Relaxed structures: Pnma GeSe(100) on Pmn21 AgCu2PS4(010)

5 cells of GeSe(100) on 2 of AgCu2PS4(010), with [011] along [001]; the film is strained by +4.5% and +3.1% in the plane and −2.3% along its normal. The learned potential PET-MAD placed the film on the substrate, for up to three pairs of terminations. DFT then relaxed up to 6 Å on each side of the interface, with the rest of the substrate held and the rest of the film rigid, and the same atoms of each slab alone.

The interface (12 Ag, 24 Cu, 50 Ge, 12 P, 48 S and 50 Se atoms), relaxed in r2SCAN+rVV10:
196
Lattice="6.148 0 0 0 15.1626 0 0 0 57.6" pbc="T T F"
S 5.334 2.127 6.886
S 5.335 5.477 6.898
S 5.334 9.708 6.886
S 5.335 13.058 6.898
S 2.015 3.796 7.394
S 2.015 11.377 7.394
Cu 3.264 1.991 7.685
Cu 3.262 5.6 7.69
Cu 3.264 9.573 7.685
Cu 3.262 13.181 7.69
P 6.096 3.799 7.794
P 6.096 11.38 7.794
Ag 6.083 0.015 8.127
Ag 6.083 7.596 8.127
S 2.463 0.005 8.31
S 2.463 7.587 8.31
Ag 3.074 3.795 9.863
S 5.619 3.792 9.855
Ag 3.074 11.376 9.863
S 5.619 11.373 9.855
P 3.051 0.003 10.304
P 3.051 7.584 10.304
S 5.112 -0.001 10.499
S 5.112 7.581 10.499
Cu 0.013 1.934 11.027
Cu 0.007 5.644 11.033
Cu 0.013 9.515 11.027
Cu 0.007 13.225 11.033
S 2.279 1.702 11.201
S 2.275 5.887 11.201
S 2.279 9.283 11.201
S 2.275 13.468 11.201
S 5.362 2.115 13.194
S 5.362 5.466 13.194
S 5.362 9.696 13.194
S 5.362 13.048 13.194
Cu 3.105 1.875 13.337
Cu 3.105 5.706 13.337
Cu 3.105 9.456 13.337
Cu 3.105 13.288 13.337
S 2.034 3.791 13.931
S 2.034 11.372 13.931
P 6.124 3.791 14.138
P 6.124 11.372 14.138
Ag 0.013 0 14.384
Ag 0.013 7.581 14.384
S 2.511 0 14.485
S 2.511 7.581 14.485
S 5.585 3.791 16.14
S 5.585 11.372 16.14
Ag 3.087 3.791 16.241
Ag 3.087 11.372 16.241
P 3.05 0 16.487
P 3.05 7.581 16.487
S 5.108 0 16.694
S 5.108 7.581 16.694
Cu 0.031 1.916 17.288
Cu 0.031 5.666 17.288
Cu 0.031 9.497 17.288
Cu 0.031 13.247 17.288
S 2.288 1.676 17.431
S 2.288 5.906 17.431
S 2.288 9.257 17.431
S 2.288 13.487 17.431
S 5.378 2.081 19.435
S 5.374 5.491 19.444
S 5.383 9.672 19.447
S 5.385 13.066 19.448
Cu 3.118 1.867 19.578
Cu 3.114 5.72 19.576
Cu 3.117 9.477 19.571
Cu 3.118 13.275 19.57
S 2.041 3.792 20.095
S 2.059 11.375 20.209
P 6.138 3.783 20.338
P 6.142 11.368 20.365
S 2.549 7.594 20.702
S 2.574 15.156 20.719
Ag 0.033 -0.001 20.781
Ag 6.141 7.587 20.801
S 5.575 3.763 22.342
Ag 3.087 3.709 22.411
S 5.545 11.366 22.365
Ag 3.037 11.304 22.601
P 2.983 7.55 22.75
P 3.046 0.002 22.764
Cu 0.222 1.798 23.043
Cu 0.117 5.78 22.986
Cu 0.199 13.345 23.011
Cu 0.123 9.369 23.051
S 5.043 7.564 23.22
S 5.125 15.156 23.165
S 2.249 5.814 23.558
S 2.338 1.683 23.698
S 2.231 9.186 23.717
S 2.306 13.488 23.686
Ge 5.115 3.073 26.448
Ge 1.405 0.043 26.59
Ge 2.769 6.264 26.626
Ge 0.177 9.232 26.574
Ge 3.877 12.183 26.585
Se 2.618 3.64 26.714
Se 0.188 6.649 26.74
Se 4.987 0.515 26.796
Se 1.334 12.617 26.839
Se 3.802 9.618 26.892
Se 5.678 3.584 28.867
Se 1.933 0.558 29.01
Se 0.728 9.606 29.017
Se 4.407 12.674 29.004
Se 3.241 6.595 29.095
Ge 2.055 3.146 29.167
Ge 5.791 6.157 29.196
Ge 4.471 0.098 29.257
Ge 3.267 9.172 29.349
Ge 0.792 12.188 29.29
Ge 4.189 2.365 31.887
Ge 1.73 5.398 31.887
Ge 5.419 8.431 31.887
Ge 2.959 11.463 31.887
Ge 0.5 14.496 31.887
Se 0.561 1.894 32.208
Se 4.25 4.926 32.208
Se 1.79 7.959 32.208
Se 5.479 10.992 32.208
Se 3.02 14.024 32.208
Se 3.632 1.894 34.337
Se 1.173 4.926 34.337
Se 4.862 7.959 34.337
Se 2.403 10.992 34.337
Se 6.092 14.024 34.337
Ge 1.116 2.364 34.658
Ge 4.804 5.397 34.658
Ge 2.345 8.429 34.658
Ge 6.034 11.462 34.658
Ge 3.575 14.494 34.658
Ge 1.41 0.058 37.214
Ge 5.099 3.09 37.214
Ge 2.64 6.123 37.214
Ge 0.181 9.155 37.214
Ge 3.869 12.188 37.214
Se 5.037 0.532 37.531
Se 2.577 3.565 37.531
Se 0.118 6.597 37.531
Se 3.807 9.63 37.531
Se 1.348 12.662 37.531
Se 1.965 0.531 39.664
Se 5.654 3.564 39.664
Se 3.195 6.596 39.664
Se 0.736 9.629 39.664
Se 4.425 12.661 39.664
Ge 4.485 0.061 39.982
Ge 2.026 3.093 39.982
Ge 5.715 6.126 39.982
Ge 3.256 9.158 39.982
Ge 0.797 12.191 39.982
Ge 4.189 2.365 42.537
Ge 1.73 5.398 42.537
Ge 5.419 8.431 42.537
Ge 2.959 11.463 42.537
Ge 0.5 14.496 42.537
Se 0.561 1.894 42.858
Se 4.25 4.926 42.858
Se 1.79 7.959 42.858
Se 5.479 10.992 42.858
Se 3.02 14.024 42.858
Se 3.632 1.894 44.986
Se 1.173 4.926 44.986
Se 4.862 7.959 44.986
Se 2.403 10.992 44.986
Se 6.092 14.024 44.986
Ge 1.116 2.364 45.308
Ge 4.804 5.397 45.308
Ge 2.345 8.429 45.308
Ge 6.034 11.462 45.308
Ge 3.575 14.494 45.308
Ge 1.422 0.093 47.989
Ge 5.111 3.126 47.989
Ge 2.652 6.158 47.989
Ge 0.193 9.191 47.989
Ge 3.882 12.223 47.989
Se 5.041 0.552 48.253
Se 2.581 3.585 48.253
Se 0.122 6.617 48.253
Se 3.811 9.65 48.253
Se 1.352 12.682 48.253
Se 1.977 0.562 50.421
Se 5.666 3.595 50.421
Se 3.207 6.627 50.421
Se 0.748 9.66 50.421
Se 4.436 12.692 50.421
Ge 4.513 0.107 50.679
Ge 2.054 3.139 50.679
Ge 5.743 6.172 50.679
Ge 3.284 9.204 50.679
Ge 0.825 12.237 50.679

The strained slab of Pnma GeSe(100) alone (50 Ge and 50 Se atoms), relaxed in r2SCAN+rVV10:
100
Lattice="6.148 0 0 0 15.1626 0 0 0 38.4" pbc="T T F"
Ge 3.915 12.241 7.15
Ge 1.456 0.112 7.15
Ge 5.146 3.145 7.15
Ge 2.685 6.177 7.15
Ge 0.226 9.21 7.151
Se 5.066 0.563 7.386
Se 2.607 3.595 7.384
Se 0.147 6.628 7.384
Se 3.835 9.659 7.384
Se 1.377 12.693 7.384
Se 1.98 0.552 9.58
Se 5.671 3.585 9.58
Se 3.21 6.616 9.58
Se 0.749 9.65 9.581
Se 4.439 12.682 9.579
Ge 4.519 0.103 9.833
Ge 2.062 3.136 9.833
Ge 5.749 6.168 9.833
Ge 3.288 9.199 9.832
Ge 0.829 12.234 9.832
Ge 4.215 2.36 12.489
Ge 1.755 5.393 12.489
Ge 5.444 8.426 12.489
Ge 2.985 11.458 12.489
Ge 0.526 14.491 12.489
Se 0.586 1.889 12.81
Se 4.275 4.921 12.81
Se 1.816 7.954 12.81
Se 5.505 10.987 12.81
Se 3.046 14.019 12.81
Se 3.658 1.889 14.939
Se 1.199 4.922 14.939
Se 4.888 7.954 14.939
Se 2.428 10.987 14.939
Se 6.117 14.019 14.939
Ge 1.141 2.359 15.26
Ge 4.83 5.392 15.26
Ge 2.371 8.424 15.26
Ge 6.059 11.457 15.26
Ge 3.6 14.489 15.26
Ge 1.436 0.053 17.816
Ge 5.125 3.085 17.816
Ge 2.665 6.118 17.816
Ge 0.206 9.15 17.816
Ge 3.895 12.183 17.816
Se 5.062 0.527 18.134
Se 2.603 3.56 18.134
Se 0.144 6.592 18.134
Se 3.833 9.625 18.134
Se 1.373 12.657 18.134
Se 1.991 0.526 20.266
Se 5.68 3.559 20.266
Se 3.22 6.591 20.266
Se 0.761 9.624 20.266
Se 4.45 12.656 20.266
Ge 4.511 0.056 20.584
Ge 2.052 3.088 20.584
Ge 5.74 6.121 20.584
Ge 3.281 9.153 20.584
Ge 0.822 12.186 20.584
Ge 4.215 2.36 23.139
Ge 1.755 5.393 23.139
Ge 5.444 8.426 23.139
Ge 2.985 11.458 23.139
Ge 0.526 14.491 23.139
Se 0.586 1.889 23.46
Se 4.275 4.921 23.46
Se 1.816 7.954 23.46
Se 5.505 10.987 23.46
Se 3.046 14.019 23.46
Se 3.658 1.889 25.589
Se 1.199 4.922 25.589
Se 4.888 7.954 25.589
Se 2.428 10.987 25.589
Se 6.117 14.019 25.589
Ge 1.141 2.359 25.91
Ge 4.83 5.392 25.91
Ge 2.371 8.424 25.91
Ge 6.059 11.457 25.91
Ge 3.6 14.489 25.91
Ge 1.448 0.088 28.591
Ge 5.137 3.121 28.591
Ge 2.678 6.153 28.591
Ge 0.218 9.186 28.591
Ge 3.907 12.218 28.591
Se 5.066 0.547 28.856
Se 2.607 3.58 28.856
Se 0.148 6.612 28.856
Se 3.837 9.645 28.856
Se 1.377 12.677 28.856
Se 2.003 0.557 31.023
Se 5.691 3.59 31.023
Se 3.232 6.622 31.023
Se 0.773 9.655 31.023
Se 4.462 12.687 31.023
Ge 4.539 0.102 31.282
Ge 2.08 3.134 31.282
Ge 5.769 6.167 31.282
Ge 3.309 9.2 31.282
Ge 0.85 12.232 31.282
